Relaxed structures from a DFT study of In on Al's site near the interface of amorphous Al2O3 on amorphous InGaZn4O7

They can include metastable forms and reference structures, such as a clean host or a free molecule. Learned potentials proposed many of the starting structures, and made any amorphous part.

A periodic cell (Al51Ga11In12O155Zn44, charge +1, net moment 1 μB), relaxed in r2SCAN:
273
Lattice="11 0 0 0 11 0 0 0 25.5228" pbc="T T T"
O 2.21 0.299 0.089
Al 3.648 1.328 0.109
Zn 3.637 4.354 0.132
Zn 0.565 1.295 0.202
O 5.582 3.893 0.212
O 8.621 7.781 0.195
Zn 2.373 6.886 0.273
Al 10.711 4.595 0.386
Zn 5.128 8.646 0.372
Ga 6.677 0.509 0.522
Zn 10.58 7.927 0.457
O 7.047 9.743 0.592
In 7.61 5.841 0.677
O 3.24 8.801 0.783
Zn 8.657 2.303 1.432
O 6.044 7.221 1.441
O 3.031 5.604 1.478
O 4.012 1.862 1.756
O 10.453 1.554 1.851
O 6.92 1.361 2.135
O 7.811 3.983 2.077
O 0.869 7.634 2.113
In 7.783 8.472 2.13
O 10.876 4.5 2.178
In 5.762 3.198 2.299
Zn 4.508 6.53 2.396
Zn 1.376 5.752 2.577
O 8.695 6.61 2.585
Zn 2.391 8.879 2.604
Zn 10.753 10.898 2.8
O 9.572 9.372 2.979
Ga 3.077 0.949 3.079
O 1.709 10.662 3.074
Zn 0.352 2.787 3.171
O 4.905 4.88 3.339
Zn 10.505 7.687 3.548
In 8.97 4.828 3.648
O 3.826 7.915 3.636
O 6.988 9.608 3.671
O 2.177 2.427 3.822
Zn 6.347 0.622 3.856
O 4.431 10.978 3.859
O 5.537 2.498 4.387
Zn 5.297 8.962 4.428
O 1.977 5.494 4.451
In 3.432 3.866 4.65
Ga 8.692 10.031 4.614
O 10.216 3.368 4.726
O 10.325 0.177 4.799
Zn 5.751 5.774 4.847
O 0.961 8.38 4.881
O 9.971 6.323 5.045
Zn 2.645 7.325 5.095
Zn 1.082 10.332 5.16
O 7.579 5.036 5.28
O 7.723 0.461 5.374
O 6.36 7.403 5.595
Zn 4.328 0.534 5.722
In 0.402 4.844 5.741
O 8.933 8.66 5.822
Zn 9.463 1.599 5.901
Ga 8.143 6.876 5.915
O 4.665 4.651 6.089
O 2.472 0.238 6.19
In 6.477 3.255 6.151
O 5.136 9.781 6.195
O 1.858 3.591 6.632
In 10.768 7.969 6.609
O 3.329 7.778 6.858
Zn 6.701 10.817 6.918
O 5.436 1.467 7.05
Zn 1.536 1.665 6.982
O 8.211 2.487 7.136
Zn 5.383 8.21 7.266
O 0.616 6.186 7.416
O 0.785 9.5 7.507
Zn 2.784 9.623 7.451
O 10.72 1.508 7.559
O 8.751 6.889 7.73
Zn 4.678 5.099 7.964
O 6.275 4.06 8.195
Zn 2.375 6.808 8.215
O 6.734 9.548 8.403
Zn 9.733 2.891 8.529
Ga 1.987 3.841 8.495
O 5.599 6.75 8.488
Zn 4.24 1.205 8.568
Zn 0.045 10.879 8.62
Zn 7.007 2.35 8.757
Zn 7.302 5.637 8.841
O 2.56 2.118 8.854
Zn 10.251 5.738 8.899
O 3.872 10.308 8.923
O 3.121 5.135 9.098
In 8.399 8.502 9.164
O 8.792 4.494 9.306
O 0.389 4.013 9.36
O 9.494 10.193 9.649
O 2.366 7.74 9.844
O 5.7 1.429 9.902
O 8.569 2.067 10.04
Zn 5.677 10.24 10.047
O 10.395 7.185 10.183
O 1.166 10.992 10.233
O 7.497 7.061 10.367
Zn 5.491 7.277 10.352
In 2.832 9.615 10.7
Ga 8.546 0.404 10.803
In 2.144 1.72 10.957
Ga 1.039 7.284 11.007
Ga 8.399 3.696 11.074
Zn 3.436 5.142 11.216
O 4.776 8.849 11.208
Ga 5.394 2.53 11.341
O 6.583 3.957 11.285
Zn 0.379 4.389 11.324
O 7.146 10.392 11.297
O 3.683 3.217 11.438
Zn 10.785 10.041 11.388
Zn 8.934 6.918 11.689
O 3.507 0.339 11.758
O 9.584 4.953 11.79
O 4.934 6.163 11.885
O 1.644 5.762 11.967
O 1.147 8.823 12.003
O 0.701 2.667 12.129
O 9.749 0.448 12.175
O 9.29 8.667 12.496
Zn 6.441 5.328 12.743
O 8.412 2.668 12.83
Zn 4.751 7.87 12.963
Zn 7.675 9.605 12.983
O 5.624 1.704 13.079
Ga 10.145 2.03 13.108
Al 4.155 0.576 13.357
O 7.982 6.25 13.569
Zn 10.825 8.548 13.598
O 3.019 7.422 13.715
Zn 9.627 5.282 13.753
Al 1.927 6.049 13.936
Ga 7.089 2.485 14.09
Zn 1.556 2.685 14.117
Zn 4.296 3.274 14.067
O 0.142 6.667 14.127
O 6.365 8.339 14.092
O 3.174 1.659 14.239
O 2.704 4.431 14.169
O 4.355 10.041 14.225
O 10.468 3.734 14.349
O 6.169 4.136 14.315
O 0.13 1.307 14.424
O 7.213 10.691 14.564
O 0.893 9.612 14.749
Al 7.586 7.317 14.95
In 2.761 8.916 15.077
Al 5.824 9.795 15.227
Al 0.217 0.022 15.52
O 7.724 1.948 15.746
O 9.114 7.819 15.765
O 1.721 6.019 15.865
Al 8.047 0.243 15.986
O 4.313 5.75 16.031
Al 0.084 6.748 15.981
O 9.607 10.467 16.015
O 4.581 3.281 16.11
Al 10.702 3.759 16.074
Al 2.896 4.524 16.082
Al 5.867 4.818 16.055
O 1.454 3.262 16.199
O 6.808 6.418 16.225
O 5.298 0.184 16.541
O 10.059 5.406 16.539
O 6.423 8.955 16.696
O 3.174 8.317 16.938
O 0.952 0.453 16.972
O 7.364 4.188 16.997
Al 9.715 8.974 16.961
Al 4.821 1.829 17.077
O 0.298 8.159 17.109
O 9.809 2.834 17.224
Al 1.597 1.944 17.409
Al 7.899 2.544 17.539
Al 8.545 5.374 17.541
Al 3.541 6.518 17.503
O 7.661 0.158 17.742
Al 6.428 7.487 17.804
O 3.267 1.594 17.916
O 3.023 4.722 17.872
Al 6.044 10.29 17.983
O 6.107 2.394 18.209
Al 1.764 8.556 18.181
O 5.068 6.529 18.496
O 7.804 6.624 18.569
O 9.35 9.47 18.634
O 1.047 2.849 18.827
O 2.4 7.049 18.771
O 2.276 10.097 18.868
O 8.728 1.968 19.14
Al 10.182 3.06 19.096
O 9.233 4.606 19.079
O 5.951 8.847 19.067
Al 8.877 0.196 19.236
O 5.083 0.184 19.334
Al 3.332 0.422 19.261
Al 2.432 3.975 19.305
Al 5.714 3.132 19.745
O 0.682 8.582 19.878
Al 9.961 8.564 20.012
O 3.892 3.135 20.088
O 6.522 4.691 20.099
O 1.316 5.122 20.142
O 10.63 0.308 20.236
Al 8.258 5.631 20.158
Al 5.306 5.96 20.156
Al 1.152 10.248 20.371
Al 2.3 6.707 20.451
O 9.385 7.021 20.457
Al 5.054 8.673 20.591
O 7.723 10.834 20.57
O 2.408 0.545 20.793
O 3.749 5.621 20.834
Al 6.078 0.397 20.881
O 10.606 3.019 20.942
O 3.336 8.3 21.013
O 5.835 2.109 21.175
O 5.93 7.227 21.236
Al 0.699 4.263 21.504
O 9.525 9.209 21.63
Al 10.747 1.425 21.691
O 5.269 10.03 21.671
Al 4.151 2.686 21.884
O 8.458 5.554 22.031
O 2.313 3.674 22.183
O 1.867 6.598 22.189
Al 9.067 7.316 22.183
Al 8.402 10.505 22.225
O 0.951 10.085 22.302
O 9.231 1.146 22.52
Al 2.347 0.332 22.584
Al 3.394 5.336 22.646
O 3.942 1.166 22.81
Al 3 8.087 22.781
O 4.763 4.077 22.895
O 6.838 0.351 23.011
O 1.045 1.601 23.014
O 10.871 4.772 23.006
Al 6.02 7.254 23.125
O 7.69 7.933 23.051
O 4.25 6.875 23.261
O 10.474 7.507 23.266
O 7.605 3.397 23.416
Al 9.013 4.585 23.357
Al 10.638 9.33 23.36
Al 5.075 10.604 23.403
O 3.25 9.863 23.511
Al 7.914 1.674 23.564
Al 0.828 6.358 23.679
Al 1.679 3.248 23.879
O 8.993 9.976 23.889
Al 6.101 4.22 24.04
O 5.798 8.907 24.098
O 2.342 5.107 24.18
O 6.575 5.892 24.239
O 1.936 7.881 24.232
Al 7.754 8.91 24.574
O 3.05 2.725 24.853
Al 2.144 9.571 25.044
O 5.071 0.411 25.118
O 9.116 4.753 25.141
O 0.321 9.579 25.074
O 0.426 3.158 25.186
O 8.046 1.487 25.289
O 0.378 6.156 25.453

A periodic cell (Al51Ga11In12O155Zn44), relaxed in r2SCAN:
273
Lattice="11 0 0 0 11 0 0 0 25.5228" pbc="T T T"
O 2.192 0.306 0.038
Al 3.634 1.33 0.09
Zn 3.612 4.371 0.112
Zn 0.552 1.295 0.217
O 5.564 3.899 0.199
O 8.595 7.761 0.175
Al 10.692 4.58 0.378
Zn 2.284 6.942 0.36
Zn 5.106 8.631 0.367
Ga 6.657 0.494 0.522
Zn 10.544 7.917 0.456
O 7.03 9.729 0.578
In 7.585 5.815 0.674
O 3.224 8.822 0.786
Zn 8.636 2.284 1.435
O 6.021 7.2 1.419
O 3.005 5.6 1.465
O 3.99 1.859 1.736
O 10.433 1.541 1.845
O 6.897 1.351 2.129
O 7.791 3.964 2.07
O 0.878 7.613 2.088
In 7.762 8.447 2.119
O 10.859 4.48 2.165
In 5.736 3.187 2.293
Zn 4.485 6.521 2.392
Zn 1.361 5.715 2.589
O 8.676 6.582 2.555
Zn 2.382 8.892 2.63
Zn 10.747 10.881 2.807
O 9.558 9.354 2.943
O 1.693 10.668 3.043
Ga 3.064 0.943 3.073
Zn 0.342 2.768 3.169
O 4.887 4.872 3.32
Zn 10.501 7.686 3.539
In 8.959 4.81 3.642
O 3.809 7.905 3.623
O 6.967 9.586 3.642
O 2.169 2.427 3.806
O 4.418 10.969 3.83
Zn 6.321 0.616 3.858
O 5.508 2.507 4.381
O 1.966 5.465 4.444
Zn 5.283 8.951 4.436
Ga 8.66 10.018 4.589
O 10.21 3.35 4.712
In 3.435 3.841 4.662
O 10.297 0.158 4.785
Zn 5.748 5.749 4.831
O 0.934 8.364 4.852
O 9.971 6.293 5.017
Zn 2.619 7.299 5.077
Zn 1.02 10.306 5.237
O 7.689 0.44 5.347
O 7.576 5.016 5.273
O 6.362 7.386 5.547
Zn 4.317 0.511 5.708
In 0.393 4.817 5.739
O 8.937 8.631 5.766
Zn 9.451 1.583 5.892
Ga 8.135 6.863 5.893
O 4.655 4.661 6.086
O 2.46 0.236 6.17
In 6.465 3.24 6.168
O 5.107 9.761 6.197
O 1.861 3.579 6.63
In 10.754 7.935 6.603
O 3.273 7.745 6.826
Zn 6.68 10.802 6.909
O 5.422 1.459 7.029
Zn 1.546 1.653 6.999
O 8.216 2.469 7.124
Zn 5.367 8.16 7.23
O 0.602 6.156 7.413
O 0.767 9.516 7.429
Zn 2.821 9.604 7.411
O 10.728 1.494 7.559
O 8.775 6.899 7.703
Zn 4.687 5.105 7.97
O 6.259 4.035 8.193
Zn 2.372 6.795 8.21
O 6.793 9.617 8.424
Zn 9.72 2.874 8.511
Ga 1.991 3.837 8.493
O 5.594 6.754 8.497
Zn 4.249 1.189 8.554
Zn 0.051 10.86 8.611
Zn 7.008 2.337 8.757
Zn 7.301 5.629 8.823
O 2.576 2.12 8.855
Zn 10.252 5.72 8.906
O 3.864 10.303 8.904
O 3.119 5.13 9.107
In 8.393 8.507 9.143
O 8.797 4.479 9.298
O 0.4 3.994 9.37
O 9.523 10.169 9.676
O 2.359 7.741 9.832
O 5.693 1.418 9.903
O 8.579 2.053 10.044
Zn 5.707 10.242 10.042
O 10.417 7.166 10.187
O 1.181 10.983 10.219
Zn 5.514 7.289 10.347
O 7.516 7.071 10.367
In 2.854 9.615 10.676
Ga 8.563 0.391 10.813
In 2.148 1.715 10.945
Ga 1.055 7.278 11.012
Ga 8.412 3.692 11.056
Zn 3.453 5.138 11.202
O 4.781 8.854 11.21
Ga 5.401 2.519 11.335
O 6.598 3.939 11.297
Zn 0.39 4.383 11.324
O 7.146 10.432 11.342
Zn 10.807 10.03 11.376
O 3.691 3.212 11.464
Zn 8.951 6.919 11.676
O 3.496 0.339 11.767
O 9.594 4.947 11.788
O 4.944 6.154 11.884
O 1.658 5.756 11.977
O 1.165 8.816 12.012
O 0.718 2.662 12.139
O 9.783 0.44 12.178
O 9.299 8.648 12.52
Zn 6.45 5.322 12.735
O 8.428 2.664 12.84
Zn 4.755 7.863 12.942
Zn 7.684 9.595 12.983
O 5.623 1.703 13.088
Ga 10.156 2.02 13.104
Al 4.154 0.575 13.357
O 7.984 6.235 13.577
Zn 10.845 8.549 13.596
Zn 9.637 5.286 13.742
O 3.033 7.412 13.726
Al 1.94 6.042 13.936
Zn 4.298 3.269 14.042
Ga 7.096 2.48 14.085
Zn 1.563 2.681 14.114
O 0.161 6.667 14.144
O 6.363 8.327 14.096
O 2.709 4.424 14.18
O 4.359 10.041 14.224
O 3.176 1.649 14.258
O 10.491 3.751 14.348
O 6.173 4.128 14.317
O 0.119 1.324 14.453
O 7.219 10.676 14.575
O 0.9 9.622 14.758
Al 7.587 7.308 14.945
In 2.767 8.92 15.064
Al 5.826 9.78 15.219
Al 0.218 0.027 15.532
O 7.722 1.938 15.752
O 9.1 7.817 15.776
O 1.742 6.014 15.887
Al 8.046 0.235 15.991
Al 5.869 4.809 16.047
O 4.322 5.743 16.03
Al 0.105 6.736 15.989
O 9.609 10.466 16.025
O 4.576 3.276 16.108
Al 10.709 3.759 16.071
Al 2.912 4.504 16.085
O 1.458 3.26 16.209
O 6.822 6.407 16.232
O 5.293 0.179 16.541
O 10.064 5.407 16.549
O 6.394 8.941 16.698
O 3.172 8.319 16.93
O 0.94 0.455 16.992
O 7.361 4.181 16.995
Al 9.715 8.967 16.959
Al 4.816 1.821 17.069
O 0.299 8.156 17.108
O 9.812 2.835 17.22
Al 1.595 1.946 17.417
Al 7.9 2.544 17.532
Al 8.532 5.381 17.528
Al 3.528 6.512 17.486
O 7.655 0.13 17.744
Al 6.417 7.48 17.803
O 3.265 1.583 17.914
O 3.031 4.713 17.878
Al 6.032 10.279 17.978
O 6.105 2.383 18.204
Al 1.767 8.553 18.167
O 5.053 6.529 18.49
O 7.79 6.619 18.575
O 9.356 9.456 18.636
O 1.047 2.852 18.836
O 2.39 7.043 18.758
O 2.269 10.088 18.869
O 8.728 1.952 19.125
Al 10.175 3.058 19.087
O 9.214 4.597 19.072
O 5.946 8.84 19.071
Al 8.87 0.18 19.229
O 5.075 0.174 19.333
Al 3.325 0.415 19.26
Al 2.429 3.988 19.318
Al 5.706 3.117 19.739
O 0.687 8.561 19.89
Al 9.963 8.548 20.012
O 3.886 3.122 20.084
O 6.503 4.681 20.091
O 1.286 5.129 20.134
Al 5.282 5.947 20.143
O 10.627 0.295 20.236
Al 8.243 5.624 20.151
Al 2.27 6.719 20.442
Al 1.149 10.235 20.375
O 9.384 7.006 20.455
Al 5.042 8.66 20.586
O 7.719 10.824 20.566
O 2.403 0.531 20.793
O 3.718 5.609 20.81
Al 6.072 0.383 20.879
O 10.584 3.011 20.933
O 3.325 8.292 21.01
O 5.829 2.096 21.169
O 5.913 7.209 21.225
Al 0.675 4.259 21.493
O 9.52 9.197 21.625
Al 10.734 1.419 21.684
O 5.261 10.016 21.666
Al 4.141 2.672 21.876
O 8.44 5.546 22.023
O 2.294 3.665 22.158
O 1.852 6.6 22.182
Al 9.059 7.305 22.179
Al 8.395 10.49 22.221
O 0.942 10.074 22.305
O 9.219 1.135 22.517
Al 2.334 0.325 22.585
Al 3.372 5.324 22.628
O 3.932 1.155 22.803
Al 2.99 8.071 22.783
O 4.747 4.069 22.877
O 6.828 0.336 23.001
O 1.033 1.598 22.996
O 10.85 4.762 22.995
O 7.674 7.932 23.03
Al 6.007 7.238 23.112
O 4.24 6.854 23.243
Al 8.994 4.574 23.349
O 10.466 7.494 23.261
O 7.586 3.383 23.403
Al 10.628 9.315 23.36
Al 5.062 10.588 23.398
O 3.241 9.848 23.502
Al 7.9 1.661 23.561
Al 0.828 6.345 23.684
Al 1.665 3.244 23.864
O 8.981 9.961 23.884
Al 6.083 4.211 24.027
O 5.78 8.889 24.089
O 2.311 5.089 24.154
O 6.572 5.88 24.216
O 1.935 7.864 24.241
Al 7.735 8.898 24.565
O 3.045 2.73 24.83
Al 2.132 9.567 25.036
O 5.056 0.403 25.106
O 9.097 4.733 25.132
O 0.308 9.559 25.071
O 0.414 3.149 25.174
O 8.025 1.474 25.284
O 0.349 6.145 25.445

A periodic cell (Al51Ga11In12O155Zn44, charge +1, net moment 1 μB), relaxed in r2SCAN:
273
Lattice="11 0 0 0 11 0 0 0 25.5228" pbc="T T T"
Al 3.617 1.344 0.026
Zn 3.539 4.361 0.048
Zn 0.56 1.331 0.189
O 5.487 3.844 0.172
O 8.574 7.745 0.19
Al 10.684 4.563 0.351
Zn 2.251 6.949 0.373
Zn 5.097 8.628 0.402
Ga 6.644 0.49 0.524
Zn 10.525 7.875 0.468
O 7.018 9.722 0.586
In 7.578 5.814 0.681
O 3.208 8.825 0.788
Zn 8.611 2.304 1.426
O 2.991 5.582 1.435
O 6.016 7.191 1.449
O 3.927 1.867 1.689
O 10.426 1.554 1.819
O 6.867 1.359 2.129
O 7.753 3.982 2.062
O 10.853 4.453 2.142
O 0.877 7.581 2.107
In 7.752 8.445 2.132
In 5.693 3.187 2.273
Zn 4.458 6.504 2.386
Zn 1.357 5.676 2.584
O 8.701 6.59 2.58
Zn 2.372 8.878 2.618
Zn 10.69 10.883 2.752
Ga 3.051 0.947 3.044
O 9.548 9.342 2.963
O 1.665 10.667 3.014
Zn 0.33 2.759 3.172
O 4.854 4.864 3.327
Zn 10.486 7.66 3.536
In 8.938 4.801 3.644
O 3.797 7.9 3.625
O 6.962 9.592 3.657
O 2.155 2.407 3.822
O 4.391 10.977 3.831
Zn 6.303 0.628 3.87
O 5.498 2.515 4.374
Zn 5.287 8.931 4.435
O 1.95 5.45 4.451
Ga 8.655 10.016 4.609
O 10.194 3.352 4.71
In 3.428 3.823 4.679
O 10.29 0.167 4.77
Zn 5.741 5.726 4.829
O 0.927 8.378 4.866
O 9.954 6.306 5.05
Zn 2.608 7.286 5.073
Zn 1.058 10.334 5.062
O 7.567 4.999 5.281
O 7.685 0.447 5.361
O 6.349 7.365 5.555
Zn 4.268 0.462 5.718
In 0.375 4.811 5.746
O 8.916 8.647 5.824
Zn 9.436 1.568 5.91
Ga 8.127 6.856 5.904
O 4.648 4.649 6.108
O 2.403 0.166 6.18
In 6.45 3.228 6.184
O 5.115 9.738 6.201
O 1.825 3.548 6.637
In 10.76 7.943 6.604
O 3.248 7.714 6.837
Zn 6.66 10.807 6.915
O 5.386 1.452 7
Zn 1.519 1.617 6.994
O 8.22 2.47 7.159
Zn 5.297 8.124 7.22
O 0.581 6.132 7.435
Zn 2.755 9.57 7.435
O 10.711 1.448 7.594
O 8.73 6.875 7.729
O 0.767 9.371 7.65
Zn 4.699 5.13 7.987
O 6.272 4.052 8.218
Zn 2.34 6.785 8.241
Ga 2.002 3.815 8.489
O 5.6 6.786 8.544
O 6.782 9.723 8.498
Zn 4.281 1.152 8.556
Zn 9.745 2.852 8.556
Zn 0.026 10.824 8.649
O 2.589 2.085 8.821
Zn 7.06 2.365 8.783
Zn 7.314 5.641 8.837
Zn 10.272 5.718 8.934
O 3.845 10.279 8.901
O 3.124 5.101 9.115
In 8.334 8.511 9.087
O 8.822 4.479 9.331
O 0.432 3.929 9.43
O 9.48 10.141 9.728
O 5.727 1.466 9.903
O 2.453 7.64 9.912
O 8.621 2.064 10.143
Zn 5.693 10.258 10.12
O 10.478 7.146 10.224
O 1.135 10.957 10.286
O 7.538 7.1 10.403
Zn 5.518 7.306 10.413
In 2.842 9.595 10.663
Ga 8.53 0.366 10.836
In 2.159 1.698 10.873
Ga 8.441 3.751 11.094
Ga 1.103 7.233 11.064
Zn 3.466 5.171 11.229
Ga 5.401 2.61 11.29
O 4.756 8.863 11.275
O 6.63 3.989 11.352
Zn 0.404 4.348 11.365
Zn 10.762 9.894 11.382
O 3.671 3.225 11.466
O 7.095 10.504 11.472
O 3.606 0.397 11.623
Zn 9.008 6.981 11.677
O 9.64 4.975 11.84
O 4.935 6.189 11.952
O 1.26 8.786 12.031
O 1.654 5.711 12.059
O 9.749 0.346 12.248
O 0.75 2.575 12.186
O 9.42 8.67 12.571
Zn 6.478 5.405 12.779
O 8.538 2.784 12.943
Ga 10.17 1.92 12.986
Zn 4.604 7.924 13.042
Zn 7.755 9.556 13.027
O 5.625 1.819 13.115
Al 4.277 0.572 13.198
O 8.047 6.265 13.62
Zn 0.06 8.736 13.702
Zn 9.773 5.486 13.773
O 2.93 7.287 13.811
Zn 1.671 2.774 14.029
Al 1.769 5.828 14.026
Ga 7.178 2.523 14.137
Zn 4.423 3.223 14.076
O 6.315 8.261 14.073
O 4.398 10.068 14.089
O 3.105 1.405 14.248
O 2.906 4.367 14.216
O 0.277 4.426 14.28
O 0.218 6.927 14.286
O 6.265 4.155 14.358
O 0.802 10.314 14.433
O 7.205 10.568 14.639
O 10.703 1.973 14.741
Al 7.578 7.344 14.965
Al 5.748 9.666 15.183
In 2.693 10.534 15.382
Al 10.997 0.427 15.499
O 7.709 1.879 15.807
O 8.93 8.056 15.828
Al 10.858 3.74 15.891
O 1.869 5.955 15.971
Al 7.931 0.159 16.081
O 4.619 3.203 16.111
Al 3.024 4.427 16.119
Al 5.971 4.815 16.06
O 4.398 5.689 16.113
Al 0.286 6.733 16.069
O 1.594 3.257 16.219
O 9.618 10.657 16.205
O 6.886 6.392 16.253
O 5.244 0.167 16.523
O 10.096 5.466 16.477
O 3.116 8.96 16.54
O 1.224 0.61 16.691
O 6.174 8.847 16.701
O 7.436 4.183 16.97
O 0.351 8.253 17.02
Al 9.751 9.046 16.967
Al 4.905 1.803 17.142
O 9.938 2.94 17.149
Al 1.721 2.063 17.503
Al 8.028 2.597 17.495
Al 8.599 5.407 17.502
Al 3.616 6.281 17.607
Al 6.449 7.441 17.82
Al 1.95 8.731 17.794
O 7.58 10.911 17.805
O 3.341 1.543 17.964
O 3.095 4.612 17.98
Al 5.935 10.169 17.971
O 6.219 2.352 18.224
O 5.121 6.456 18.52
O 7.837 6.608 18.584
O 2.509 7.256 18.559
O 9.498 9.426 18.686
O 2.075 10.137 18.837
O 1.126 2.871 18.93
O 8.871 1.849 18.958
Al 10.255 3.071 19.038
O 9.199 4.552 19.044
O 5.965 8.771 19.105
Al 8.88 0.098 19.224
O 5.04 0.091 19.337
Al 3.289 0.352 19.29
Al 2.551 4.135 19.587
Al 5.793 3.065 19.756
O 1.158 5.304 20.019
O 3.99 3.054 20.147
O 6.522 4.643 20.104
Al 8.242 5.59 20.148
O 0.75 8.398 20.14
Al 10.016 8.469 20.065
Al 5.263 5.874 20.177
O 10.659 0.257 20.292
Al 2.031 6.981 20.307
O 9.422 6.93 20.486
Al 1.142 10.156 20.46
O 3.6 5.543 20.629
Al 5.052 8.598 20.604
O 7.756 10.808 20.578
O 2.45 0.398 20.839
Al 6.094 0.29 20.851
O 10.518 3.056 20.899
O 3.318 8.307 20.966
O 5.954 2.015 21.168
O 5.885 7.134 21.241
Al 0.534 4.411 21.394
O 9.501 9.153 21.633
Al 10.725 1.463 21.659
O 5.31 9.947 21.682
Al 4.329 2.578 21.881
O 2.15 3.785 21.989
O 8.365 5.535 22.029
O 1.831 6.625 22.121
Al 9.035 7.284 22.199
Al 8.425 10.481 22.239
O 0.949 10.041 22.392
O 9.227 1.142 22.53
Al 3.275 5.316 22.506
Al 2.346 0.304 22.622
O 3.981 1.114 22.799
O 4.718 4.061 22.816
Al 2.973 8.049 22.751
O 1.06 1.62 22.917
O 6.85 0.282 23.04
O 10.773 4.807 22.959
O 7.647 7.908 23.045
Al 5.981 7.201 23.129
O 4.209 6.804 23.16
O 10.441 7.478 23.289
O 7.539 3.366 23.412
Al 8.941 4.571 23.352
Al 10.629 9.285 23.413
Al 5.085 10.532 23.411
O 3.266 9.815 23.493
Al 7.892 1.646 23.569
Al 1.625 3.26 23.741
Al 0.82 6.341 23.662
O 8.99 9.937 23.901
Al 6.03 4.197 24.026
O 2.268 5.068 24.071
O 5.757 8.84 24.117
O 6.528 5.857 24.246
O 1.941 7.839 24.228
Al 7.72 8.883 24.571
O 3.009 2.722 24.724
Al 2.127 9.546 25.016
O 5.044 0.386 25.107
O 0.391 3.152 25.094
O 9.074 4.723 25.133
O 0.307 9.506 25.123
O 8.02 1.465 25.294
O 0.352 6.127 25.436
O 2.172 0.311 25.463
